Relaxed surfaces of MnSiO3 (P21/c)

Miller indices refer to the conventional cell with roughly a = 9.6 Å, b = 9.2 Å, c = 5.3 Å, beta = 103.3°. A slab's termination, or an adsorbate's site, needn't be the most stable one. Unless it was free, the lattice is the bulk crystal's, which may come from another functional.

A (110) slab (24 Mn, 72 O and 24 Si atoms), relaxed in r2SCAN+U:
120
Lattice="5.3185 0 0 2.1454 13.158 0 0 0 33.5713" pbc="T T F"
O 2.274 2.184 7.127
O 5.993 8.765 7.122
Mn 1.648 4 7.651
O 6.073 5.965 7.677
Mn 5.377 10.58 7.653
O 4.5 12.546 7.683
Si 2.352 0.96 8.122
Si 6.076 7.537 8.112
O 5.227 3.332 8.54
O 3.637 9.91 8.545
Mn 4.586 5.232 9.017
Mn 2.995 11.812 9.001
O 0.944 0.93 9.097
O 4.68 7.515 9.105
O 3.612 1.184 9.194
O 2.025 7.756 9.173
Si 5.028 2.003 9.415
O 2.7 4.436 9.422
Si 3.433 8.575 9.412
O 6.425 11.036 9.431
Si 2.325 4.754 10.947
Si 6.002 11.354 10.942
O 4.969 2.355 10.99
O 6.131 5.459 10.985
O 3.346 8.917 10.99
O 4.461 12.006 10.951
O 3.515 5.82 11.399
O 7.153 12.452 11.437
Mn 3.251 1.601 11.745
Mn 1.602 8.204 11.721
O 2.348 3.54 12.018
O 6.021 10.138 12.012
Si 4.983 5.837 12.145
Si 3.339 12.43 12.128
O 1.6 0.745 12.589
O 5.309 7.327 12.624
Mn 0.593 2.622 12.836
Mn 4.26 9.199 12.833
O 5.032 4.697 13.288
O 3.355 11.294 13.276
O 4.107 1.868 13.735
O 2.433 8.477 13.723
Mn 6.876 10.52 14.149
Mn 3.25 3.926 14.163
O 2.291 5.816 14.346
O 5.898 12.402 14.449
Si 4.118 0.74 14.899
O 1.462 3.032 14.919
Si 2.375 7.331 14.863
O 5.073 9.621 14.882
Mn 5.934 4.98 15.232
Mn 4.199 11.57 15.23
O 0.309 0.73 15.58
O 6.33 7.479 15.79
O 3.671 7.538 15.859
O 2.968 1.155 16.024
Si 1.462 1.841 16.023
Si 5.035 8.463 16.014
O 2.516 10.658 16.044
O 4.232 4.201 16.054
O 1.087 2.28 17.518
Si 3.857 4.64 17.548
O 2.351 5.326 17.547
O 4.948 8.981 17.528
Si 2.429 11.176 17.557
O 3.793 12.101 17.713
O 6.452 12.16 17.781
O 5.009 5.751 17.991
Mn 4.703 1.501 18.339
Mn 3.265 8.069 18.341
O 3.856 3.449 18.652
Si 1.2 5.741 18.672
O 2.39 10.018 18.689
Si 5.089 12.308 18.708
O 1.566 7.237 19.123
O 3.028 0.665 19.225
Mn 2.068 2.555 19.408
Mn 5.907 9.119 19.422
O 1.211 4.612 19.836
O 5.031 11.161 19.848
O 5.605 1.784 20.283
O 4.108 8.345 20.296
Mn 4.725 3.859 20.736
Mn 3.204 10.44 20.739
O 2.155 12.312 20.947
O 3.718 5.736 20.982
Si 0.335 0.644 21.426
Si 4.124 7.209 21.444
O 2.97 2.941 21.553
O 6.761 9.5 21.559
Mn 2.068 4.88 21.827
Mn 5.862 11.435 21.851
O 5.629 7.187 22.135
O 1.804 0.661 22.173
O 4.505 1.022 22.586
Si 2.993 1.726 22.624
O 5.668 4.125 22.581
O 3.003 7.633 22.62
Si 1.462 8.284 22.63
O 4.118 10.722 22.582
O 2.619 2.045 24.149
O 6.357 8.603 24.14
Si 5.609 4.478 24.156
Si 4.031 11.063 24.159
O 1.706 5.297 24.376
O 5.439 11.883 24.397
O 4.375 5.551 24.474
O 2.784 12.124 24.466
Mn 0.733 1.249 24.555
Mn 4.469 7.827 24.571
O 5.41 3.149 25.031
O 3.827 9.729 25.026
Si 2.967 5.521 25.449
Si 6.707 12.102 25.458
O 4.564 0.516 25.894
Mn 3.671 2.48 25.92
O 2.964 7.093 25.888
Mn 2.087 9.059 25.918
O 3.045 4.296 26.443
O 6.789 10.874 26.449

A (11-1) slab (24 Mn, 72 O and 24 Si atoms), relaxed in r2SCAN+U with the first 42 atoms held:
120
Lattice="9.8959 0 0 1.7053 10.5191 0 0 0 27.6517" pbc="T T F"
O 3.169 4.06 11.562
O 0.241 0.765 11.667
Si 7.461 4.248 11.84
Si 1.632 4.356 11.99
Mn 10.442 9.52 12.13
O 8.115 2.859 12.297
O 5.938 4.5 12.326
O 8.386 5.525 12.313
O 8.968 8.004 12.36
O 1.544 5.93 12.527
O 2.72 0.702 12.586
Mn 5.408 8.329 12.585
Mn 4.556 2.872 12.692
O 5.773 0.663 13.042
O 4.022 6.736 12.972
O 1.062 3.465 13.192
Si 8.314 6.868 13.28
Mn 9.59 1.845 13.448
O 1.914 8.429 13.353
Si 2.485 6.936 13.452
O 6.791 7.14 13.754
O 8.221 0.097 13.897
Si 2.631 0.302 14.2
Mn 5.422 5.393 14.204
O 4.907 9.328 14.299
Si 6.698 0.37 14.371
O 4.054 3.773 14.46
O 9.239 6.575 14.609
O 1.094 0.501 14.68
Mn 10.456 4.365 14.959
O 3.572 1.308 15.125
O 2.397 6.535 15.065
Mn 11.309 9.427 15.067
O 6.626 1.713 15.338
O 9.074 2.738 15.326
O 7.75 9.752 15.292
O 6.897 4.378 15.354
Mn 6.275 8.236 15.522
Si 3.484 2.882 15.662
Si 7.551 2.989 15.811
O 4.875 6.473 15.985
O 1.947 3.177 16.089
O 1.662 0.822 7.384
O 7.106 5.266 7.706
O 6.717 0.093 7.751
Mn 4.638 9.939 7.904
Si 5.876 1.359 8.039
Mn 8.349 6.663 8.036
O 4.322 1.435 8.124
O 6.67 2.724 8.28
O 3.161 8.305 8.309
O 10.276 3.069 8.426
Mn 3.648 6.192 8.452
O 6.008 8.687 8.523
Si 0.872 1.498 8.557
O 2.496 4.519 8.598
O 10.048 5.856 8.744
Si 6.567 4.287 8.825
O 9.419 0.77 9.033
Si 0.95 4.478 9.021
Mn 9.71 9.769 9.058
O 5.046 4.66 9.249
O 8.314 8.032 9.534
Mn 3.696 2.947 9.558
O 1.992 1.482 9.943
Si 2.727 8.32 9.871
Si 6.727 8.4 9.912
O 7.521 4.213 10.183
O 11.035 8.581 10.214
O 3.061 6.819 10.342
Mn 8.645 1.928 10.522
O 10.59 4.315 10.663
Mn 9.798 6.868 10.714
O 3.627 9.451 10.73
O 7.313 0.31 10.849
O 5.09 1.884 10.909
O 6.048 7.276 10.853
O 6.659 9.709 10.966
Mn 4.614 5.741 11.145
Si 1.749 0.48 11.251
Si 5.798 0.521 11.396
Si 9.214 6.716 16.256
Si 3.367 6.757 16.401
Mn 0.502 1.497 16.507
O 9.922 5.353 16.743
O 10.058 8.048 16.685
O 7.699 6.928 16.802
O 10.669 10.481 16.799
Mn 5.214 0.369 16.937
O 3.194 8.305 16.922
O 4.422 2.923 16.988
Mn 6.367 5.31 17.13
O 2.055 0.419 17.31
O 5.683 9.176 17.438
O 7.491 3.024 17.469
O 3.124 5.755 17.709
Si 9.99 9.357 17.739
Si 4.094 9.437 17.781
Mn 1.42 4.291 18.094
O 8.404 9.725 18.117
O 9.966 2.578 18.403
Si 4.166 2.759 18.63
O 5.593 6.467 18.619
Mn 7.008 7.988 18.593
Si 8.444 2.951 18.826
O 4.964 1.381 18.908
O 2.62 2.718 19.054
Si 4.244 5.739 19.094
O 10.709 9.069 19.129
Mn 1.468 1.046 19.2
O 4.736 4.168 19.226
O 3.66 9.452 19.344
O 8.342 4.514 19.372
O 10.69 5.803 19.528
Mn 6.663 0.575 19.616
Si 9.136 5.878 19.613
Mn 2.184 7.818 19.748
O 7.906 1.972 19.945
O 8.295 7.145 19.901
O 3.454 6.415 20.267

A (011) slab (24 Mn, 72 O and 24 Si atoms), relaxed in r2SCAN+U with the first 48 atoms held:
120
Lattice="9.6158 0 0 -1.1866 10.5901 0 0 0 27.9159" pbc="T T F"
O 1.451 2.159 11.378
O 5.674 7.527 11.548
Mn 2.41 4.072 11.551
Mn 1.817 9.171 11.661
Mn 6.612 9.471 11.735
O 3.941 0.525 11.847
Mn 7.206 3.98 11.845
O 8.165 5.893 12.017
Si 5.525 0.698 12.131
Si 0.129 6.119 12.308
O 8.77 1.44 12.507
O 3.247 7.333 12.69
O 0.944 4.819 12.767
O 5.775 2.143 12.878
O 0.351 9.821 12.932
O 5.033 10.092 12.937
O 5.627 4.683 13.001
Mn 2.414 1.158 13.21
O 3.348 3.219 13.307
Mn 6.608 6.537 13.359
O 0.253 7.284 13.484
O 7.572 8.622 13.458
Si 4.932 3.371 13.603
Si -0.465 8.753 13.803
Si 8.894 1.838 14.113
Si 3.497 7.219 14.313
O 8.176 3.306 14.432
O 0.858 1.968 14.458
Mn 1.821 4.054 14.557
O 5.081 7.371 14.609
Mn 6.015 9.432 14.706
O 2.803 5.907 14.915
O 3.396 0.498 14.978
O 8.078 0.769 14.984
O 2.654 8.447 15.038
O 7.485 5.771 15.149
O 5.182 3.257 15.225
O -0.341 9.15 15.409
Si 8.3 4.471 15.608
Si 2.904 9.892 15.785
O 0.264 4.697 15.899
Mn 1.223 6.61 16.071
O 4.488 10.065 16.069
Mn 1.817 1.119 16.181
Mn 6.612 1.419 16.255
O 2.755 3.063 16.367
Mn 6.019 6.518 16.365
O 6.978 8.431 16.538
O 9.018 3.361 7.635
O 3.362 8.48 7.62
Mn 8.98 1.085 7.845
Mn 3.262 6.338 7.83
O -0.795 9.874 8.006
Mn 1.495 9.124 8.109
O 4.241 4.686 8.185
O 6.997 1.718 8.281
O 1.313 7.03 8.322
Mn 7.238 3.827 8.437
O 1.265 2.019 8.687
O 5.299 7.17 8.733
O 4.463 0.65 8.755
Si 4.465 8.523 8.798
O 5.452 9.795 8.847
Si 0.395 3.337 8.895
O 8.56 5.833 9.034
Si 6.015 0.718 9.092
O 1.242 4.647 9.365
Si 0.473 6.142 9.362
Si -0.792 9.71 9.62
Si 4.569 4.505 9.737
Mn 2.967 1.46 9.815
Mn 6.999 6.798 9.895
O 6.191 4.541 10.034
O 0.81 9.761 9.973
O 9.224 0.46 10.23
O 8.927 3.061 10.276
O 3.563 8.391 10.29
O 3.897 3.217 10.407
O 7.98 8.572 10.359
O 6.328 0.907 10.717
O 3.823 5.727 10.676
O 0.776 6.72 10.905
Si -0.065 1.781 11.115
Si 4.133 7.205 11.3
Si 4.296 3.386 16.616
Si 8.495 8.809 16.801
O 7.652 3.87 17.011
O 4.605 4.865 17.239
O 2.103 9.683 17.2
O 4.532 7.374 17.509
O 0.448 2.017 17.556
O 4.865 2.202 17.628
O -0.498 7.527 17.639
O -0.794 10.129 17.685
O 7.621 0.827 17.942
O 2.237 6.05 17.88
Mn 1.426 3.793 18.018
Mn 5.465 9.129 18.101
Si 3.859 6.085 18.178
Si 9.222 0.879 18.297
Si 7.954 4.446 18.554
O 7.187 5.943 18.552
Si 2.417 9.876 18.824
O -0.133 4.755 18.884
Si 8.036 7.252 19.02
O 2.975 0.796 19.068
Si 3.959 2.072 19.118
O 3.125 3.424 19.181
O 7.165 8.569 19.228
O 3.971 9.951 19.159
Mn 1.196 6.765 19.48
O 7.112 3.557 19.592
O 1.44 8.873 19.637
O 4.185 5.905 19.731
Mn 6.92 1.461 19.799
O 9.228 0.713 19.91
Mn 5.166 4.254 20.087
Mn -0.547 9.504 20.07
O 5.059 2.115 20.299
O -0.585 7.23 20.279

A (11-1) slab (24 Mn, 72 O and 24 Si atoms), relaxed in r2SCAN+U with the first 42 atoms held:
120
Lattice="9.8959 0 0 1.7053 10.5191 0 0 0 27.4042" pbc="T T F"
O 5.086 4.728 11.419
O 8.221 8.204 11.562
Mn 3.717 2.98 11.869
Si 2.631 8.409 11.865
O 3.202 6.915 11.964
Si 6.698 8.476 12.037
O 2.349 1.361 12.125
O 7.534 4.162 12.275
O 10.99 8.608 12.345
Mn 8.751 1.953 12.624
O 0.691 4.123 12.731
Mn 9.604 7.015 12.732
O 3.572 9.415 12.79
O 7.368 0.326 12.991
O 5.192 1.966 13.019
O 6.044 7.34 12.957
O 6.626 9.82 13.004
Mn 4.57 5.824 13.187
Si 1.778 0.469 13.327
Si 5.845 0.577 13.477
O 3.169 4.06 13.65
O 0.241 0.765 13.754
Si 7.461 4.248 13.928
Si 1.632 4.356 14.077
Mn 10.442 9.52 14.217
O 8.115 2.859 14.385
O 5.938 4.5 14.413
O 8.386 5.525 14.401
O 8.968 8.004 14.447
O 1.544 5.93 14.614
O 2.72 0.702 14.674
Mn 5.408 8.329 14.672
Mn 4.556 2.872 14.78
O 5.773 0.663 15.13
O 4.022 6.736 15.059
O 1.062 3.465 15.28
Si 8.314 6.868 15.368
O 1.914 8.429 15.44
Mn 9.59 1.845 15.535
Si 2.485 6.936 15.539
O 6.791 7.14 15.842
O 8.221 0.097 15.985
O 6.77 4.908 7.332
O 1.78 4.426 7.627
O 2.217 9.281 7.631
Mn 1.793 0.172 7.717
Mn 7.546 3.155 7.756
O 9.51 6.15 7.948
O 6.115 1.59 7.995
Si 1.1 5.754 8.046
O 8.895 1.793 8.317
Mn 8.808 10.242 8.363
Si 5.92 5.589 8.475
O 5.42 7.172 8.518
O 5.137 9.899 8.53
O 7.555 8.618 8.559
Mn 3.005 3.351 8.82
O 4.537 4.812 8.776
O 2.061 6.876 8.751
Si 1.788 8.532 8.955
Si 6.019 8.627 8.998
O 1.5 1.564 9.176
O 10.144 8.832 9.336
Si 5.768 1.723 9.58
Si 9.822 1.912 9.627
Mn 8.704 7.108 9.605
O 4.199 2.014 9.939
O 6.964 5.571 9.881
O 6.677 3.009 10.101
O 9.785 3.45 10.247
Mn 3.638 5.943 10.231
O 6.296 0.369 10.251
O 2.75 8.886 10.272
Mn 2.903 0.335 10.413
O 2.309 4.332 10.629
O 5.802 8.767 10.669
O 9.308 1.003 10.869
Si 6.575 4.386 10.962
O 10.031 5.978 10.986
Si 0.764 4.503 11.125
Mn 9.611 9.919 11.149
Si 2.647 0.323 16.28
Mn 5.401 5.425 16.255
Si 6.731 0.439 16.442
O 4.981 9.366 16.418
O 3.998 3.822 16.535
O 9.21 6.577 16.736
O 1.102 0.493 16.775
Mn 10.403 4.49 16.991
O 2.366 6.458 17.132
O 3.522 1.375 17.157
O 7.01 4.455 17.153
Mn 11.374 9.401 17.173
O 6.63 1.815 17.304
O 9.107 2.811 17.466
O 8.048 9.773 17.524
Si 3.485 2.914 17.777
Si 7.539 3.102 17.824
Mn 6.308 8.236 17.799
O 4.868 6.512 18.068
O 1.911 3.261 18.229
Si 8.993 6.717 18.406
Si 3.328 6.812 18.449
O 8.77 0.013 18.628
Mn 0.406 1.474 18.584
O 3.055 8.468 18.653
O 7.457 6.726 18.845
O 9.875 5.445 18.875
O 9.592 8.171 18.887
Si 9.092 9.755 18.93
Mn 6.204 5.102 19.041
O 4.412 3.033 19.086
O 7.192 3.235 19.409
Si 4.016 9.59 19.358
O 5.501 9.195 19.456
Mn 5.761 1.67 19.648
Mn 1.617 4.653 19.688
O 1.631 0.398 19.777
O 2.899 6.063 19.774
O 8.242 10.436 20.072

A (11-2) slab (40 Mn, 120 O and 40 Si atoms), relaxed in r2SCAN+U with the first 76 atoms held:
200
Lattice="13.3318 0 0 -0.3165 13.5315 0 0 0 26.7112" pbc="T T F"
Si 1.4 5.744 11.149
O 5.71 5.767 11.064
O 4.061 7.776 11.054
Mn 0.615 9.247 11.143
O 11.359 0.554 11.243
O 0.25 4.611 11.259
Mn 8.324 8.192 11.374
O 0.084 11.466 11.421
Si 1.262 12.58 11.354
O 4.431 0.819 11.624
Mn 8.473 1.5 11.572
O 10.815 7.703 11.575
Si 9.023 11.436 11.594
O 10.698 4.298 11.727
O 7.889 10.288 11.71
Si 9.169 4.772 11.786
O 8.068 3.585 11.883
O 10.521 10.968 11.916
O 2.494 2.564 12.244
O 4.947 9.947 12.276
O 5.126 3.244 12.449
Si 3.846 8.76 12.373
O 2.317 9.233 12.433
O 8.585 12.713 12.536
Si 3.992 2.095 12.565
O 2.2 5.829 12.585
Mn 4.542 12.032 12.587
O 12.931 2.065 12.739
Si 11.754 0.951 12.805
Mn 4.691 5.339 12.786
O 12.765 8.921 12.9
O 1.656 12.977 12.916
Mn 12.4 4.285 13.017
Si 11.615 7.788 13.01
O 8.954 5.756 13.105
O 7.305 7.764 13.096
O 7.302 1.039 13.228
Mn 12.227 11.103 13.179
O 12.11 6.34 13.484
Mn 6.868 9.808 13.532
O 10.458 1.624 13.606
O 11.79 13.147 13.616
Mn 7.011 3.094 13.695
Si 7.48 13.123 13.701
O 4.107 7.934 13.795
O 6.33 11.99 13.811
Mn 1.388 2.04 13.926
Si 7.658 6.428 13.906
O 6.48 5.314 13.973
O 3.88 1.551 14.126
Si 2.088 5.284 14.146
Mn 1.221 8.879 14.124
O 10.51 8.198 14.175
O 0.954 4.136 14.262
O 3.446 11.678 14.279
Si 1.917 12.151 14.338
O 0.816 10.964 14.435
O 3.585 4.816 14.467
O 11.343 3.794 14.828
O 8.574 9.943 14.796
Si 10.242 2.607 14.925
O 8.713 3.081 14.984
O 11.206 10.623 15.001
Mn 10.938 5.88 15.139
O 1.649 6.561 15.088
Si 10.072 9.474 15.117
O 8.28 13.208 15.137
O 5.679 9.445 15.29
Mn 10.771 12.718 15.337
Si 4.502 8.331 15.357
O 5.83 2.768 15.452
O 8.052 6.825 15.468
O 0.37 1.612 15.647
Si 4.679 1.636 15.562
Mn 5.148 11.664 15.568
O 1.702 13.135 15.657
O 3.606 1.85 6.897
O 3.225 8.614 7.08
O 5.863 9.266 7.248
Mn 2.325 6.914 7.303
O 6.231 2.442 7.379
Mn 2.727 0.211 7.538
O 2.776 5.041 7.545
Mn 6.113 11.27 7.588
O 0.756 0.853 7.742
Mn 6.287 4.539 7.706
O 0.425 7.674 7.801
Si 4.748 2.137 7.945
O 7.529 12.814 7.925
Si 4.509 8.779 7.987
O 9.973 11.29 8.009
O 2.883 11.904 8.024
Mn 0.3 2.967 8.059
O 7.62 6.154 8.071
Mn 0.178 9.749 8.201
O 10.01 4.708 8.381
Mn 7.658 8.326 8.361
Mn 7.853 1.515 8.482
O -0.059 5.055 8.481
O -0.154 11.759 8.489
Si 8.581 11.719 8.615
O 4.802 7.279 8.714
O 7.522 10.457 8.822
Si -0.18 13.328 8.79
O 11.847 0.077 8.9
O 4.488 3.575 8.882
Si 2.908 4.257 8.924
Si 8.609 5.15 8.941
Si -0.133 6.609 8.872
O 4.713 0.827 8.979
O 7.6 3.842 9.094
O 1.947 2.988 9.196
O 4.303 10.054 9.155
O 11.635 6.838 9.277
Si 2.845 10.959 9.306
O 9.433 8.4 9.542
O 1.733 9.808 9.464
O 9.6 1.577 9.632
O 12.205 2.523 9.59
Mn 11.474 4.518 9.744
Mn 11.255 11.332 9.655
Si 11.168 1.27 9.8
O 12.034 9.336 9.758
Si 10.945 8.144 9.99
O 2.684 5.265 10.203
O 6.582 8.209 10.239
O 8.95 12.196 10.151
O 0.981 0.187 10.28
Si 5.346 7.155 10.284
Si 5.474 0.451 10.394
O 6.747 1.463 10.354
O 0.707 7.003 10.351
O 8.763 5.728 10.506
Mn 6.133 10.401 10.489
Mn 6.287 3.73 10.685
O 2.661 11.92 10.696
O 5.494 12.437 10.658
Mn 0.846 2.547 10.933
Mn 5.234 4.832 15.778
Mn 13.124 3.649 16.026
O 3.102 8.991 16.016
O 0.269 8.474 16.053
O 10.649 1.651 16.205
Mn 12.962 10.51 16.223
Si 0.605 6.928 16.318
Si 0.734 0.224 16.427
O 5.373 0.377 16.361
O 12.664 5.916 16.357
O 5.099 7.192 16.431
O 3.396 2.114 16.508
O 12.513 12.702 16.472
O 10.145 8.715 16.56
Si 8.15 12.767 16.721
Si 8.243 6.11 16.911
Mn 7.937 2.861 16.968
O 7.061 11.575 16.953
O 7.206 4.856 17.121
O 9.811 5.803 17.079
Mn 7.84 9.578 17.057
O 4.03 11.103 17.248
O 9.662 12.51 17.169
O 7.776 0.541 17.434
Si 2.918 9.952 17.405
O 4.132 4.392 17.515
O 11.811 3.538 17.617
O 1.46 10.857 17.557
O 1.366 6.552 17.732
Si 6.213 0.771 17.839
Si 10.802 2.229 17.77
Si 3.171 3.123 17.787
O 1.592 3.805 17.829
O 7.564 7.302 17.811
Si 5.943 7.583 17.921
O 11.574 10.453 17.89
O 1.278 0.101 17.997
Si 10.514 9.191 18.096
O 6.138 2.324 18.23
Mn 11.559 5.864 18.229
O 5.917 9.152 18.223
O 9.401 2.671 18.33
Mn 11.437 12.585 18.35
Mn 5.585 11.162 18.51
O 11.792 1.225 18.64
Mn 5.779 4.412 18.652
O 2.88 9.007 18.687
O 9.122 9.621 18.703
Si 1.254 12.132 18.724
Si 1.331 5.243 18.767
O 11.567 8.097 18.787
O 5.338 13.237 18.91
Mn 13.125 2.84 19.005
O 5.324 6.526 18.969
Mn 12.983 9.641 19.123
O 3.304 2.338 19.167
Mn 3.353 7.169 19.173
O 13.18 4.937 19.332
Mn 3.755 0.466 19.408
O -0.1 11.645 19.463
O 2.539 12.297 19.631
O 2.473 5.53 19.814

A (100) slab (16 Mn, 48 O and 16 Si atoms), relaxed in r2SCAN+U with the first 44 atoms held:
80
Lattice="5.3185 0 0 0 9.2343 0 0 0 33.0354" pbc="T T F"
Mn 2.019 0.112 11.8
Mn 4.678 4.505 11.8
Mn 2.038 5.993 11.809
Mn 4.697 7.858 11.809
O 0.347 0.065 13.037
O 3.007 4.552 13.037
O 0.236 6.109 12.963
O 2.895 7.743 12.963
O 1.698 2.22 13.194
O 4.357 2.397 13.194
Si 0.307 1.503 13.741
Si 2.966 3.114 13.741
Si 0.207 6.121 14.581
Si 2.866 7.731 14.581
O 4.135 6.837 15.128
O 1.476 7.015 15.128
O 0.166 4.682 15.285
O 2.826 9.169 15.285
O 0.278 1.492 15.359
O 2.937 3.126 15.359
Mn 3.795 1.376 16.513
Mn 1.135 3.241 16.513
Mn 3.814 4.73 16.522
Mn 1.154 9.122 16.522
O 2.096 4.785 17.632
O 4.756 9.066 17.632
O 2 1.471 17.699
O 4.659 3.146 17.699
O 0.157 6.584 17.898
O 2.816 7.268 17.898
Si 1.684 6.143 18.375
Si 4.343 7.708 18.375
Si 2.003 1.526 19.321
Si 4.662 3.091 19.321
O 3.53 1.966 19.797
O 0.871 2.651 19.797
O 1.687 6.089 19.996
O 4.346 7.763 19.996
O 1.591 0.168 20.063
O 4.25 4.449 20.063
Mn 5.192 0.112 21.173
Mn 2.533 4.505 21.173
Mn 5.211 5.993 21.182
Mn 2.551 7.858 21.182
Mn 0.62 1.25 7.722
Mn 3.28 3.367 7.722
O 4.072 1.581 8.3
O 1.413 3.036 8.3
O 4.299 4.796 8.308
O 1.639 9.056 8.31
O 2.412 6.605 8.534
O 5.071 7.248 8.534
Si 3.922 6.185 9.005
Si 1.263 7.667 9.006
Si 4.049 1.514 9.939
Si 1.39 3.103 9.939
O 0.259 1.981 10.396
O 2.919 2.636 10.396
O 3.879 6.106 10.644
O 1.219 7.745 10.645
O 3.711 0.158 10.679
O 1.052 4.46 10.678
O 3.433 6.118 22.322
O 0.774 7.738 22.324
O 3.519 0.062 22.414
O 0.86 4.554 22.413
O 2.062 2.336 22.545
O 4.721 2.279 22.545
Si 3.349 1.49 23.082
Si 0.69 3.126 23.081
Si 3.468 6.174 23.958
Si 0.809 7.681 23.96
O 2.021 6.719 24.476
O 4.681 7.134 24.476
O 3.729 4.725 24.593
O 1.07 9.128 24.597
O 3.402 1.624 24.716
O 0.743 2.996 24.715
Mn 5.248 1.194 25.264
Mn 2.589 3.427 25.262
